Relaxed crystal structures

RbErTe4 (P4/nbm), relaxed in r2SCAN:
{"group": "P4/nbm", "origin": 2, "cell": {"a": 6.847, "c": 9.087}, "sites": [["Rb", "2a", 0.25, 0.25, 0], ["Er", "2b", 0.25, 0.25, 0.5], ["Te", "8m", 0.1051, 0.8949, 0.3012]]}

AgMg2GaTe4 (Pmn21), relaxed in r2SCAN:
{"group": "Pmn2_1", "cell": {"a": 9.06, "b": 7.722, "c": 7.393}, "sites": [["Mg", "4b", 0.2524, 0.3277, 0], ["Ag", "2a", 0, 0.8418, -0.001], ["Ga", "2a", 0, 0.1747, 0.4978], ["Te", "2a", 0, 0.178, 0.8544], ["Te", "2a", 0, 0.8535, 0.3788], ["Te", "4b", 0.2408, 0.3283, 0.3792]]}
